Relaxed structures: V5MnSi2

In V5MnSi2, a fraction x of the Mn atoms was replaced by Cu. Every composition used one cell of 16 atoms with 2 of these sites, and the atoms and the lattice relaxed.

V10MnCuSi4 (I-42m), relaxed in PBEsol (Quantum ESPRESSO):
{"group": "I-42m", "cell": {"a": 6.507, "c": 9.276}, "sites": [["Cu", "2a", 0, 0, 0], ["Mn", "2b", 0, 0, 0.5], ["Si", "8i", 0.249, 0.249, 0.1254], ["V", "4e", 0, 0, 0.2629], ["V", "16j", 0.1232, 0.3738, 0.3728]]}

V5CuSi2 (P-4m2), relaxed in PBEsol (Quantum ESPRESSO):
{"group": "P-4m2", "cell": {"a": 4.568, "c": 4.763}, "sites": [["Cu", "1d", 0, 0, 0.5], ["Si", "2g", 0, 0.5, 0.2468], ["V", "1a", 0, 0, 0], ["V", "4k", 0.2479, 0.5, 0.7588]]}
